Relaxed structures from a DFT study of these cases:
- an O vacancy with 2 N in place of 2 O beside it near the interface of amorphous SiO2 on amorphous InGaZnO4 (model 2)
- an O vacancy near the interface of amorphous SiO2 on amorphous InGaZnO4 (model 2)

They can include metastable forms and reference structures, such as a clean host or a free molecule. Learned potentials proposed many of the starting structures, and made any amorphous part.

A periodic cell (Ga20In20N2O147Si35Zn20, charge +1, net moment 1 μB), relaxed in r2SCAN:
244
Lattice="11 0 0 0 11 0 0 0 26.7144" pbc="T T T"
In 10.949 9.017 0.007
O 3.433 9.113 0.005
In 8.362 5.842 0.102
Zn 8.984 1.135 0.218
O 6.942 1.474 0.186
Zn 10.67 3.507 0.608
O 7.167 3.982 0.577
O 6.596 6.941 0.693
Zn 5.823 0.178 0.936
O 6.728 9.497 0.901
O 9.696 10.508 0.977
Ga 2.49 10.512 1.056
Zn 2.666 7.579 1.188
O 9.659 7.748 1.188
Zn 2.329 2.535 1.74
O 3.904 6.234 1.723
O 4.17 0.036 1.783
O 9.521 2.363 1.811
O 1.448 9.145 1.806
O 0.987 4.045 2.01
O 1.564 0.827 2.136
O 9.04 5.285 2.052
In 8.445 9.185 2.222
Zn 10.69 6.552 2.269
Zn 10.517 0.671 2.442
In 7.846 3.394 2.561
In 5.662 6.677 2.595
O 1.448 6.806 2.944
O 3.452 3.275 3.074
In 2.794 5.226 3.211
O 6.574 1.973 3.415
O 7.402 7.625 3.414
Ga 4.535 10.243 3.442
O 6.707 5.043 3.633
Ga 1.701 8.551 3.631
O 8.95 10.727 3.558
Ga 8.432 5.961 3.748
O 3.598 8.69 3.684
In 0.017 3.545 3.766
O 6.323 10.153 3.804
Zn 4.784 2.351 4.095
Zn 1.903 0.742 4.174
O 9.986 6.777 4.24
O 0.189 1.599 4.319
Ga 7.36 0.602 4.412
O 9.1 4.011 4.356
O 3.804 0.572 4.528
O 4.406 6.18 4.523
O 0.967 9.958 4.643
O 1.487 4.628 5.085
Zn 6.819 8.618 5.136
Zn 10.128 0.04 5.168
Ga 5.772 5.08 5.344
O 1.864 7.7 5.515
Ga 3.734 7.609 5.589
O 8.618 1.23 5.652
O 4.578 3.611 5.695
In 0.178 6.414 5.878
O 6.687 6.702 6.103
O 5.011 8.895 6.069
Ga 2.741 3.662 6.155
O 8.168 9.479 6.216
O 6.125 0.919 6.267
In 8.98 3.148 6.351
O 2.455 1.838 6.525
O 7.074 4.182 6.472
Ga 1.095 9.409 6.499
In 4.302 10.943 6.526
O 9.623 5.281 6.865
O 0.018 10.932 6.984
O 10.8 8.186 7.055
Zn 7.818 0.261 7.274
Zn 6.105 2.628 7.305
Ga 7.859 5.825 7.255
O 3.87 6.682 7.302
O 2.684 9.792 7.348
O 10.784 2.974 7.423
Ga 0.848 1.487 7.472
Zn 5.613 7.525 7.641
Ga 9.114 8.7 7.566
O 2.678 4.147 7.929
O 7.948 2.164 8.136
Zn 10.75 4.622 8.468
O 8.518 7.193 8.496
O 4.412 0.526 8.628
Zn 3.3 2.323 8.588
Ga 2.826 5.888 8.583
O 6.621 5.677 8.755
O 0.945 6.108 8.828
O 8.547 10.043 8.783
O 5.197 2.975 9.096
O 5.577 8.747 9.071
O 1.622 1.512 9.171
In 3.635 9.56 9.197
Ga 8.555 2.645 9.796
O 9.224 4.439 9.786
Ga 5.594 4.608 9.822
O 2.75 7.642 9.881
Ga 8.078 5.913 10.029
Zn 10.021 10.611 9.957
O 9.989 1.565 10.235
O 3.908 5.324 10.19
Ga 0.803 7.418 10.171
O 0.482 9.289 10.197
In 7.235 9.062 10.251
In 5.209 1.205 10.495
Ga 0.718 2.12 10.646
O 7.253 2.127 11.044
O 3.577 10.52 11.084
O 6.791 4.927 11.227
O 1.324 3.758 11.272
O 8.041 7.308 11.252
Ga 3.672 7.051 11.429
O 6.226 10.563 11.422
O 3.666 2.307 11.507
O 8.891 9.939 11.495
Ga 3.204 4.154 11.595
N 0.072 6.811 11.835
In 1.641 10.017 11.809
O 5.367 7.676 11.864
O 0.983 0.981 12.055
Zn 10.879 4.893 12.152
In 7.862 0.599 12.403
O 2.688 5.801 12.46
In 9.638 8.255 12.481
O 2.877 8.407 12.566
Zn 6.506 3.5 12.73
In 4.691 9.561 12.679
O 4.722 4.326 12.853
In 6.792 6.421 12.892
In 2.538 1.731 13.203
N 9.851 3.711 13.238
Zn 1.406 7.213 13.308
O 6.373 1.744 13.519
O 0.413 9.155 13.5
O 7.612 4.737 13.965
O 8.309 7.59 14.012
O 2.394 10.792 13.96
O 8.606 10.95 14.134
In 3.687 5.373 14.296
O 5.397 10.472 14.317
O 2.389 3.388 14.529
O 5.372 6.683 14.498
Si 8.964 4.083 14.66
Si 1.119 10.091 14.68
Si 5.656 0.977 14.759
O 4.188 1.725 15.032
O 2.255 6.734 15.114
O 0.04 0.148 15.213
Si 9.483 10.718 15.429
O 8.427 2.826 15.549
Si 8.258 8.031 15.599
Si 3.283 2.849 15.782
O 9.828 4.953 15.781
O 9.405 9.135 15.813
Si 5.417 7.564 15.873
O 4.097 8.484 15.903
O 6.729 8.483 15.924
O 1.561 9.153 15.909
O 6.444 1.197 16.149
O 4.179 4.202 16.162
Si 2.587 7.948 16.172
Si 7.904 1.731 16.618
O 8.945 0.516 16.711
O 8.479 6.875 16.689
O 2.463 2.279 17.011
O 5.274 6.454 17.06
Si 9.449 5.693 17.188
Si 4.876 4.958 17.483
O 2.519 7.511 17.711
O 6.151 4.13 17.908
O 7.837 2.256 18.138
O 10.645 6.311 18.098
O 0.499 0.921 18.213
O 8.665 4.74 18.218
Si 1.793 1.9 18.438
O 3.755 4.889 18.618
Si 7.516 3.726 18.682
O 1.308 3.253 19.165
O 9.874 9.821 19.21
O 2.916 1.121 19.32
Si 2.583 7.951 19.268
Si 10.773 0.167 19.464
O 3.034 9.483 19.472
Si 10.87 6.617 19.696
O 1.132 7.608 19.867
Si 3.812 5.459 20.148
O 3.65 7.054 20.069
O 9.835 1.207 20.293
O 7.351 3.739 20.276
Si 2.608 10.828 20.27
O 9.668 7.473 20.387
O 0.113 5.197 20.466
O 1.011 10.779 20.457
Si 1.22 4.012 20.596
Si 9.29 9.043 20.554
O 5.253 5.208 20.756
O 7.698 9.104 20.908
O 2.641 4.71 20.952
Si 6.438 4.382 21.447
Si 9.362 0.638 21.746
O 0.97 2.877 21.726
O 3.297 10.989 21.71
O 9.849 10.041 21.766
O 7.743 0.577 21.863
O 5.598 9.936 22.196
Si 7.195 10.053 22.154
O 5.759 3.186 22.29
O 7.263 5.419 22.328
O 10.015 1.558 22.895
Si 4.35 10.683 22.893
Si 0.446 2.286 23.136
O 9.57 4.987 23.416
O 8.74 7.401 23.352
Si 8.21 5.874 23.547
O 4.906 1.04 23.578
O 7.788 9.746 23.638
Si 5.257 2.605 23.687
O 1.341 1.228 24.008
O 3.689 9.786 24.065
O 3.881 3.325 24.217
O 0.461 3.496 24.194
O 0.891 6.014 24.283
Si 8.793 8.681 24.343
Si 10.738 4.891 24.501
O 6.414 2.886 24.797
O 3.204 7.29 24.791
O 10.238 9.176 24.798
O 7.52 5.657 24.962
Si 3.914 8.687 25.233
Si 2.017 6.359 25.389
O 5.516 8.463 25.38
Si 1.127 1.273 25.631
Si 3.393 3.504 25.743
O 8.068 8.241 25.756
O 2.688 4.943 25.941
O 10.197 4.901 26.051
O 10.704 1.842 26.16
O 1.431 10.81 26.247
O 2.307 2.344 26.274
Si 6.31 2.935 26.414
Si 6.643 8.293 26.505
O 1.276 7.159 26.588
O 4.689 3.161 26.709

A periodic cell (Ga20In20N2O147Si35Zn20, charge +2, net moment 2 μB), relaxed in r2SCAN:
244
Lattice="11 0 0 0 11 0 0 0 26.7144" pbc="T T T"
In 8.34 5.737 0.029
O 6.948 1.431 0.129
In 10.965 9.038 0.073
O 3.495 9.068 0.143
Zn 8.985 1.165 0.197
O 7.207 3.919 0.508
Zn 10.702 3.516 0.563
O 6.682 6.885 0.727
Zn 5.84 0.128 0.878
O 6.753 9.453 0.906
O 9.667 10.562 1.044
Ga 2.52 10.532 1.09
Zn 2.637 7.568 1.213
O 9.704 7.839 1.302
Zn 2.348 2.57 1.666
O 3.913 6.224 1.675
O 4.205 0.076 1.77
O 9.54 2.395 1.774
O 1.406 9.206 1.812
O 1.004 4.091 1.96
O 9.044 5.301 2.026
O 1.605 0.873 2.167
Zn 10.692 6.54 2.274
In 8.425 9.194 2.277
Zn 10.574 0.743 2.419
In 7.864 3.399 2.532
In 5.673 6.646 2.558
O 1.461 6.852 2.905
O 3.432 3.293 3.04
In 2.79 5.249 3.168
O 6.589 1.99 3.38
Ga 4.556 10.255 3.41
O 7.405 7.615 3.454
O 6.712 5.042 3.591
Ga 1.607 8.605 3.617
O 8.988 10.791 3.577
In 0.03 3.617 3.717
Ga 8.443 5.948 3.74
O 3.519 8.76 3.693
O 6.364 10.146 3.722
Zn 4.793 2.388 4.006
Zn 1.929 0.876 4.249
O 0.152 1.66 4.276
O 9.113 3.999 4.339
O 10.004 6.721 4.283
Ga 7.298 0.631 4.435
O 4.416 6.235 4.428
O 3.854 0.598 4.483
O 0.884 10.033 4.632
O 1.474 4.675 5.042
Zn 10.164 0.075 5.14
Zn 6.811 8.618 5.112
Ga 5.741 5.107 5.287
Ga 3.685 7.687 5.444
O 1.779 7.771 5.486
O 4.555 3.65 5.622
O 8.662 1.176 5.659
In 0.138 6.417 5.985
O 5.002 8.95 5.994
O 6.193 0.926 6.106
Ga 2.726 3.68 6.087
O 6.615 6.657 6.172
O 2.374 1.851 6.278
In 9.066 3.139 6.336
O 7.107 4.141 6.295
O 8.095 9.485 6.253
In 4.306 0.003 6.475
Ga 1.056 9.418 6.485
O 10.994 10.97 6.944
O 9.613 5.205 6.966
Zn 6.124 2.649 7.108
O 3.822 6.74 7.091
O 10.724 8.24 7.082
Zn 7.767 0.234 7.32
Ga 7.782 5.684 7.258
O 2.638 9.906 7.299
Ga 0.94 1.466 7.418
O 10.816 2.914 7.506
Zn 5.522 7.634 7.519
Ga 9.017 8.681 7.606
O 2.533 4.269 7.825
O 7.98 2.157 8.066
Ga 2.827 6.052 8.443
O 8.409 7.124 8.428
O 4.797 0.241 8.499
Zn 10.953 4.539 8.532
O 5.199 2.95 8.741
O 0.912 6.219 8.668
Zn 3.205 2.801 8.892
O 6.938 5.108 8.909
O 8.369 9.947 8.867
O 1.775 1.48 9.094
In 3.626 9.613 9.144
O 5.412 8.425 9.2
Ga 8.566 2.614 9.739
O 2.664 7.779 9.735
O 4.047 5.675 9.835
Ga 5.431 4.446 9.876
Ga 8.271 5.894 9.898
O 9.97 1.471 10.113
O 9.393 4.381 10.08
Ga 0.811 7.478 10.086
Zn 9.763 10.541 10.1
In 5.173 1.27 10.282
O 0.282 9.3 10.349
In 7.002 8.955 10.392
Ga 0.683 2.019 10.48
O 3.979 2.997 10.814
O 1.107 3.812 10.771
O 7.273 2.145 11.009
O 3.492 10.717 10.959
Ga 3.89 7.12 11.159
O 8.059 7.146 11.186
O 6.04 10.654 11.336
O 6.137 4.878 11.544
Ga 2.756 4.047 11.648
O 8.633 9.819 11.648
N 0.129 6.713 11.712
Zn 10.674 4.816 11.825
In 1.631 10.173 11.759
O 5.47 7.918 11.926
O 0.923 1.131 12.055
O 3.094 5.785 12.284
O 2.896 8.403 12.291
In 9.703 8.162 12.357
In 7.524 0.478 12.526
Zn 6.866 3.444 12.552
In 6.776 6.449 12.817
In 4.463 9.77 12.754
Zn 1.538 7.173 13.06
O 2.602 3.491 13.388
O 0.424 9.064 13.413
O 6.184 1.982 13.519
N 10.422 3.734 13.502
O 7.986 4.763 13.551
O 9.03 0.887 13.796
In 0.947 2.191 13.84
O 2.486 10.622 13.786
O 8.363 7.5 13.887
O 5.711 10.612 14.165
In 3.435 5.141 14.313
O 5.302 6.222 14.391
Si 1.22 9.974 14.536
Si 9.12 4.232 14.596
Si 5.634 1.118 14.789
O 0.187 0.17 14.958
O 2.116 6.65 14.992
Si 9.542 0.099 15.088
O 4.156 1.593 15.241
O 8.953 9.604 15.173
Si 8.234 8.182 15.364
O 8.39 3.097 15.461
O 4.071 8.254 15.59
O 1.644 2.568 15.687
O 9.792 5.233 15.692
Si 5.339 7.25 15.68
O 6.643 8.171 15.684
O 1.554 9.097 15.837
Si 2.55 7.849 16.043
O 6.616 1.28 16.073
Si 3.153 2.473 16.142
O 3.88 4.045 16.156
O 9.19 0.822 16.477
Si 8.027 1.936 16.523
O 8.918 7.434 16.603
O 5.151 6.256 16.943
Si 9.379 5.968 17.104
Si 4.674 4.79 17.434
O 2.574 7.508 17.603
O 3.138 1.99 17.663
O 8.187 5.173 17.849
O 5.928 3.908 17.855
O 8.046 2.519 18.019
O 10.556 6.181 18.176
O 0.724 0.822 18.4
Si 7.413 3.914 18.515
O 3.639 4.883 18.636
Si 1.996 1.803 18.79
Si 2.575 7.948 19.173
O 1.388 3.224 19.257
O 9.842 9.803 19.251
O 2.981 9.489 19.412
Si 10.835 0.078 19.556
Si 10.858 6.58 19.733
O 1.123 7.573 19.746
O 2.874 1.105 19.962
O 3.636 7.081 20.009
O 7.392 3.95 20.119
Si 3.792 5.491 20.144
O 9.909 1.161 20.352
O 9.685 7.454 20.444
O 0.135 5.186 20.526
Si 2.543 10.62 20.504
Si 9.277 9.017 20.604
O 0.946 10.521 20.608
Si 1.261 4.021 20.662
O 5.26 5.283 20.699
O 2.663 4.76 21.027
O 7.685 9.067 20.964
Si 6.492 4.504 21.355
Si 9.375 0.615 21.792
O 0.987 2.889 21.785
O 9.808 10.004 21.839
O 7.753 0.559 21.9
O 3.169 10.475 21.959
O 5.868 3.298 22.232
O 7.333 5.546 22.222
Si 7.218 10.032 22.214
O 5.628 9.892 22.308
O 10.021 1.545 22.941
Si 4.376 10.629 22.996
Si 0.449 2.281 23.17
O 4.838 1.137 23.332
O 9.589 4.98 23.385
O 8.853 7.419 23.389
Si 8.251 5.906 23.494
Si 5.279 2.659 23.573
O 7.804 9.736 23.71
O 1.365 1.223 24.017
O 3.925 3.389 24.159
O 0.465 3.492 24.233
O 0.899 6.032 24.269
Si 8.843 8.692 24.387
O 3.879 9.955 24.375
Si 10.752 4.903 24.476
O 6.423 2.821 24.728
O 3.167 7.384 24.798
O 7.505 5.648 24.878
O 10.256 9.256 24.876
Si 2.017 6.396 25.379
O 5.545 8.321 25.449
Si 3.968 8.685 25.358
Si 1.173 1.273 25.635
Si 3.428 3.543 25.685
O 8.135 8.178 25.789
O 2.721 4.98 25.899
O 10.2 4.918 26.027
O 10.744 1.821 26.179
O 2.341 2.38 26.243
Si 6.322 2.89 26.341
O 1.49 10.822 26.273
Si 6.707 8.231 26.531
O 1.261 7.162 26.594
O 4.718 3.175 26.652

A periodic cell (Ga20In20N2O147Si35Zn20, charge +4), relaxed in r2SCAN:
244
Lattice="11 0 0 0 11 0 0 0 26.7144" pbc="T T T"
O 4.67 3.198 0.029
In 10.963 9.055 0.049
In 8.314 5.838 0.064
O 3.443 9.114 0.068
Zn 8.968 1.203 0.223
O 6.941 1.514 0.218
Zn 10.675 3.56 0.578
O 7.152 4.013 0.582
O 6.566 6.937 0.705
Zn 5.806 0.184 0.875
O 6.723 9.512 0.896
O 9.691 10.588 1.035
Ga 2.497 10.538 1.079
Zn 2.641 7.602 1.197
O 9.656 7.857 1.257
Zn 2.307 2.546 1.718
O 3.849 6.23 1.716
O 4.173 0.083 1.774
O 9.536 2.437 1.844
O 1.432 9.184 1.822
O 0.989 4.084 1.994
O 9.027 5.353 2.042
O 1.567 0.844 2.2
In 8.389 9.224 2.249
Zn 10.651 6.604 2.28
Zn 10.506 0.707 2.474
In 7.822 3.435 2.554
In 5.616 6.667 2.571
O 1.399 6.847 2.965
O 3.357 3.267 3.127
In 2.72 5.234 3.179
O 6.561 2.031 3.441
O 7.346 7.647 3.413
Ga 4.538 10.258 3.409
O 6.677 5.068 3.619
Ga 1.667 8.602 3.629
O 8.942 10.782 3.553
In 10.957 3.556 3.699
Ga 8.395 6.004 3.733
O 3.576 8.715 3.681
O 6.332 10.189 3.78
Zn 4.758 2.374 4.049
Zn 1.891 0.849 4.297
O 0.091 1.595 4.256
O 9.919 6.842 4.277
Ga 7.311 0.659 4.441
O 9.081 4.072 4.361
O 3.828 0.583 4.507
O 4.368 6.18 4.488
O 0.94 10.001 4.657
O 1.42 4.648 5.081
Zn 6.825 8.649 5.097
Zn 10.076 10.995 5.176
Ga 5.715 5.092 5.314
Ga 3.711 7.63 5.51
O 1.843 7.726 5.511
O 8.62 1.258 5.66
O 4.54 3.602 5.697
In 0.154 6.415 5.855
O 4.998 8.923 6.015
Ga 2.686 3.63 6.1
O 6.63 6.729 6.13
O 8.199 9.533 6.141
O 6.151 0.93 6.247
O 2.25 1.815 6.253
In 8.977 3.191 6.333
O 7.048 4.211 6.403
Ga 1.089 9.397 6.483
In 4.307 10.956 6.475
O 9.611 5.28 6.947
O 10.942 10.895 6.981
O 10.814 8.176 7.092
Zn 6.07 2.679 7.219
Ga 7.821 5.82 7.203
O 3.894 6.672 7.236
Zn 7.82 0.327 7.279
O 2.671 9.831 7.312
Ga 0.801 1.46 7.395
O 10.735 2.945 7.471
Zn 5.567 7.672 7.54
Ga 9.138 8.78 7.502
O 2.61 4.089 7.899
O 7.961 2.25 8.145
Zn 10.889 4.588 8.433
O 8.477 7.279 8.4
O 4.378 0.57 8.537
Ga 2.858 5.863 8.487
O 8.497 10.083 8.746
Zn 3.252 2.397 8.791
O 0.998 6.126 8.804
O 6.922 5.441 8.891
O 5.266 3.027 8.992
O 1.562 1.422 9.079
O 5.529 8.764 9.055
In 3.593 9.636 9.166
Ga 8.567 2.687 9.803
Ga 5.637 4.602 9.838
O 2.766 7.727 9.844
Ga 8.386 6.06 9.851
Zn 9.961 10.642 9.922
O 9.406 4.491 10.04
O 3.937 5.38 10.082
Ga 0.863 7.493 10.098
In 7.175 9.094 10.227
O 0.437 9.344 10.208
In 5.266 1.227 10.324
O 9.952 1.579 10.318
Ga 0.726 2.1 10.556
O 3.533 2.387 10.918
O 7.231 2.17 11.052
O 1.206 3.832 11.074
O 3.572 10.592 11.057
O 8.055 7.28 11.158
Ga 3.061 4.186 11.372
Ga 3.707 7.152 11.373
O 6.18 10.634 11.395
O 8.811 9.937 11.459
O 6.368 4.863 11.559
Zn 10.733 4.936 11.759
N 0.109 6.851 11.754
In 1.637 10.13 11.77
O 5.378 7.84 11.851
O 1.085 1.137 12.058
In 7.788 0.585 12.422
O 2.844 5.811 12.384
In 9.706 8.316 12.389
O 2.865 8.449 12.519
Zn 6.069 3.308 12.58
In 6.774 6.55 12.745
In 4.607 9.681 12.725
O 4.118 3.622 12.973
In 2.715 1.88 13.125
Zn 1.449 7.215 13.231
N 9.839 4.108 13.381
O 0.45 9.233 13.424
O 6.395 1.808 13.632
O 8.584 4.718 13.826
O 8.352 7.516 13.835
O 2.468 10.865 13.855
O 8.765 0.078 14.075
In 3.515 5.15 14.302
O 5.52 10.486 14.326
O 5.471 6.226 14.417
Si 1.223 10.121 14.613
O 2.189 3.247 14.712
Si 5.662 0.986 14.852
O 4.168 1.654 15.117
Si 9.435 3.89 15.053
O 2.184 6.63 15.053
O 0.124 0.095 15.262
Si 8.35 7.882 15.444
Si 9.554 10.667 15.385
O 8.562 2.691 15.581
O 9.413 9.06 15.638
O 4.197 8.169 15.664
Si 5.496 7.224 15.751
O 6.792 8.168 15.78
O 1.749 9.129 15.753
Si 3.188 2.723 15.883
Si 2.652 7.849 16.078
O 6.495 1.203 16.216
O 4.122 4.078 16.177
O 10.244 4.644 16.197
O 8.757 6.645 16.368
O 8.965 0.358 16.712
Si 7.981 1.61 16.703
O 5.378 6.227 17.014
O 2.457 2.157 17.146
Si 9.549 5.636 17.342
Si 4.868 4.778 17.5
O 2.586 7.547 17.645
O 6.093 3.868 17.938
O 8.016 2.233 18.171
O 8.506 4.809 18.221
O 0.444 0.917 18.323
O 10.595 6.361 18.291
Si 1.742 1.883 18.572
O 3.734 4.836 18.611
Si 7.5 3.655 18.724
O 1.274 3.28 19.227
Si 2.638 7.965 19.227
O 9.807 9.816 19.325
O 2.857 1.136 19.477
O 3.061 9.499 19.459
Si 10.74 0.138 19.572
Si 10.92 6.664 19.874
O 1.204 7.627 19.868
O 3.708 7.043 19.991
Si 3.842 5.45 20.126
O 7.367 3.661 20.311
Si 2.581 10.781 20.338
O 9.834 1.205 20.403
O 0.985 10.677 20.513
O 0.164 5.233 20.604
O 9.749 7.511 20.602
Si 1.257 4.029 20.671
O 5.309 5.197 20.667
Si 9.285 9.06 20.705
O 2.694 4.72 20.979
O 7.69 9.096 21.038
Si 6.449 4.383 21.441
O 1.004 2.887 21.791
O 3.249 10.915 21.783
Si 9.341 0.665 21.858
O 9.834 10.072 21.904
O 7.722 0.591 21.972
O 5.73 3.245 22.32
O 7.29 5.453 22.271
O 5.575 9.939 22.288
Si 7.167 10.067 22.254
O 9.999 1.613 22.982
Si 4.32 10.694 22.957
Si 0.446 2.316 23.19
O 9.567 5.001 23.413
O 8.751 7.419 23.395
Si 8.207 5.886 23.514
O 4.862 1.081 23.589
Si 5.222 2.64 23.703
O 7.746 9.752 23.749
O 1.34 1.25 24.054
O 3.854 3.366 24.249
O 0.467 3.53 24.249
O 3.666 9.84 24.166
O 0.872 6.06 24.297
Si 8.777 8.689 24.399
Si 10.73 4.928 24.504
O 6.385 2.902 24.816
O 3.188 7.312 24.839
O 7.477 5.643 24.914
O 10.209 9.221 24.866
Si 3.905 8.702 25.278
Si 1.99 6.387 25.413
O 5.509 8.471 25.399
Si 1.121 1.295 25.666
Si 3.373 3.542 25.771
O 8.073 8.175 25.804
O 2.642 4.966 25.979
O 10.162 4.953 26.051
O 10.699 1.869 26.202
O 2.299 2.364 26.321
O 1.415 10.834 26.297
Si 6.284 2.963 26.425
Si 6.63 8.29 26.518
O 1.241 7.188 26.614

A periodic cell (Ga20In20N2O147Si35Zn20, charge +2), relaxed in r2SCAN:
244
Lattice="11 0 0 0 11 0 0 0 26.7144" pbc="T T T"
In 10.943 9.025 0.037
In 8.35 5.84 0.101
O 3.444 9.089 0.056
Zn 8.981 1.151 0.227
O 6.946 1.478 0.19
Zn 10.676 3.522 0.601
O 7.176 3.98 0.573
O 6.587 6.929 0.713
Zn 5.817 0.177 0.916
O 6.71 9.492 0.91
O 9.681 10.527 0.996
Ga 2.491 10.509 1.073
Zn 2.643 7.569 1.19
O 9.651 7.774 1.226
Zn 2.332 2.535 1.721
O 3.87 6.223 1.727
O 4.168 0.053 1.778
O 9.535 2.393 1.84
O 1.433 9.147 1.814
O 0.992 4.058 2.006
O 1.556 0.834 2.147
O 9.026 5.303 2.063
In 8.425 9.205 2.23
Zn 10.665 6.565 2.291
Zn 10.513 0.677 2.441
In 7.837 3.411 2.561
In 5.632 6.675 2.586
O 1.413 6.809 2.977
O 3.431 3.278 3.073
In 2.754 5.218 3.206
O 6.569 1.998 3.425
O 7.367 7.639 3.424
Ga 4.524 10.252 3.431
O 6.683 5.057 3.628
Ga 1.674 8.561 3.627
O 8.924 10.742 3.573
In 10.983 3.534 3.728
Ga 8.402 5.981 3.745
O 3.576 8.702 3.693
O 6.31 10.176 3.793
Zn 4.776 2.369 4.064
Zn 1.885 0.761 4.175
O 0.165 1.606 4.335
O 9.937 6.807 4.278
Ga 7.34 0.625 4.423
O 9.094 4.037 4.369
O 3.793 0.594 4.497
O 4.38 6.191 4.506
O 0.955 9.966 4.641
O 1.455 4.612 5.1
Zn 6.806 8.656 5.105
Zn 10.104 0.049 5.157
Ga 5.724 5.093 5.325
Ga 3.714 7.635 5.543
O 1.844 7.702 5.531
O 8.6 1.248 5.672
O 4.544 3.613 5.698
In 0.157 6.402 5.875
O 4.978 8.944 6.045
O 6.636 6.723 6.132
Ga 2.706 3.616 6.157
O 8.109 9.521 6.237
O 6.106 0.935 6.259
In 8.988 3.162 6.348
O 7.06 4.201 6.405
In 4.231 0.021 6.498
O 2.412 1.791 6.486
Ga 1.078 9.395 6.483
O 9.622 5.26 6.937
O 10.956 10.895 6.975
O 10.784 8.183 7.065
Zn 6.078 2.668 7.224
Ga 7.832 5.809 7.203
Zn 7.785 0.303 7.286
O 3.904 6.688 7.265
O 2.653 9.814 7.342
Ga 0.819 1.438 7.439
O 10.769 2.939 7.46
Zn 5.595 7.686 7.548
Ga 9.119 8.776 7.545
O 2.591 4.12 7.936
O 7.968 2.226 8.158
O 8.497 7.241 8.406
Zn 10.883 4.581 8.454
Ga 2.848 5.887 8.508
O 4.39 0.531 8.587
Zn 3.214 2.357 8.773
O 0.982 6.147 8.809
O 8.501 10.058 8.821
O 6.884 5.448 8.867
O 5.227 3.014 8.97
O 5.548 8.706 9.116
O 1.511 1.415 9.158
In 3.628 9.606 9.178
Ga 8.56 2.694 9.816
Ga 5.602 4.589 9.811
Ga 8.347 6.033 9.856
O 2.775 7.723 9.883
O 9.384 4.476 9.982
Zn 9.951 10.627 9.997
O 3.912 5.379 10.089
Ga 0.87 7.467 10.143
In 7.171 9.082 10.316
O 0.422 9.319 10.254
In 5.26 1.245 10.358
O 9.916 1.565 10.387
Ga 0.689 2.103 10.64
O 3.507 2.38 10.923
O 7.199 2.207 11.042
O 3.609 10.567 11.082
O 1.174 3.829 11.176
O 8.095 7.256 11.18
Ga 3.053 4.176 11.387
Ga 3.769 7.14 11.393
O 6.209 10.663 11.437
O 6.309 4.89 11.502
O 8.809 9.921 11.568
N 0.136 6.817 11.792
In 1.673 10.106 11.769
Zn 10.648 4.922 11.901
O 5.442 7.827 11.911
O 1.108 1.098 12.101
In 7.84 0.67 12.412
O 2.883 5.804 12.398
In 9.752 8.285 12.412
O 2.906 8.425 12.543
Zn 6.214 3.384 12.649
In 6.859 6.477 12.788
In 4.643 9.674 12.765
O 4.162 3.599 12.976
In 2.761 1.863 13.112
N 9.518 3.945 13.179
Zn 1.487 7.179 13.231
O 0.491 9.252 13.44
O 6.365 1.793 13.635
O 8.049 4.724 13.656
O 8.417 7.518 13.89
O 2.568 10.83 13.863
O 9.08 0.69 13.961
In 3.545 5.118 14.293
O 5.468 6.212 14.429
O 5.579 10.462 14.371
Si 1.295 10.118 14.613
O 2.217 3.213 14.711
Si 9.076 4.074 14.812
Si 5.692 0.973 14.878
O 2.203 6.596 15.065
O 4.201 1.629 15.177
O 0.271 0.152 15.277
Si 9.653 10.997 15.261
Si 8.347 8.094 15.427
O 9.2 9.439 15.374
O 8.261 2.981 15.625
Si 5.493 7.217 15.742
O 4.196 8.166 15.67
O 6.765 8.183 15.754
O 1.755 9.103 15.769
Si 3.203 2.703 15.889
O 9.92 4.937 15.886
Si 2.659 7.82 16.076
O 6.534 1.154 16.249
O 4.104 4.081 16.198
O 9.122 0.686 16.617
O 8.937 7.16 16.582
Si 7.964 1.78 16.685
O 5.379 6.231 17.024
O 2.475 2.152 17.165
Si 9.47 5.79 17.228
Si 4.823 4.799 17.515
O 2.605 7.513 17.647
O 5.998 3.861 18.018
O 8.325 4.996 18.032
O 8.016 2.353 18.183
O 0.474 0.878 18.317
O 10.637 6.148 18.263
Si 1.754 1.859 18.574
O 3.682 4.887 18.62
Si 7.476 3.784 18.685
O 1.274 3.249 19.236
Si 2.609 7.936 19.222
O 9.814 9.783 19.281
O 3.036 9.472 19.448
O 2.863 1.112 19.49
Si 10.748 0.102 19.55
Si 10.901 6.582 19.819
O 1.154 7.591 19.81
O 3.651 7.039 20.055
Si 3.813 5.445 20.153
O 7.443 3.839 20.283
Si 2.577 10.752 20.339
O 9.838 1.167 20.375
O 9.708 7.449 20.497
O 0.981 10.646 20.514
O 0.168 5.199 20.633
Si 9.275 9.007 20.647
Si 1.252 3.988 20.683
O 5.284 5.202 20.687
O 2.69 4.673 21.002
O 7.683 9.051 20.991
Si 6.467 4.43 21.443
Si 9.342 0.612 21.822
O 0.996 2.831 21.782
O 3.251 10.871 21.78
O 7.722 0.546 21.911
O 9.828 10.014 21.85
Si 7.175 10.024 22.217
O 5.796 3.227 22.284
O 7.243 5.497 22.332
O 5.581 9.896 22.255
Si 4.343 10.668 22.941
O 9.996 1.547 22.959
Si 0.433 2.268 23.184
O 9.544 4.981 23.425
O 8.77 7.412 23.393
O 4.905 1.066 23.527
Si 8.202 5.896 23.562
Si 5.27 2.624 23.668
O 7.765 9.741 23.707
O 1.339 1.217 24.043
O 3.893 3.339 24.21
O 0.441 3.494 24.221
O 3.702 9.834 24.165
O 0.874 6.016 24.283
Si 8.796 8.688 24.389
Si 10.719 4.895 24.504
O 6.422 2.879 24.791
O 3.179 7.307 24.802
O 10.231 9.209 24.839
O 7.496 5.665 24.967
Si 3.913 8.681 25.275
Si 1.999 6.362 25.39
O 5.512 8.43 25.397
Si 1.136 1.268 25.662
Si 3.4 3.514 25.736
O 8.076 8.219 25.796
O 2.68 4.945 25.933
O 10.181 4.913 26.057
O 10.717 1.842 26.196
O 2.321 2.346 26.283
O 1.438 10.804 26.272
Si 6.314 2.938 26.406
Si 6.638 8.28 26.522
O 1.254 7.152 26.596
O 4.697 3.175 26.703
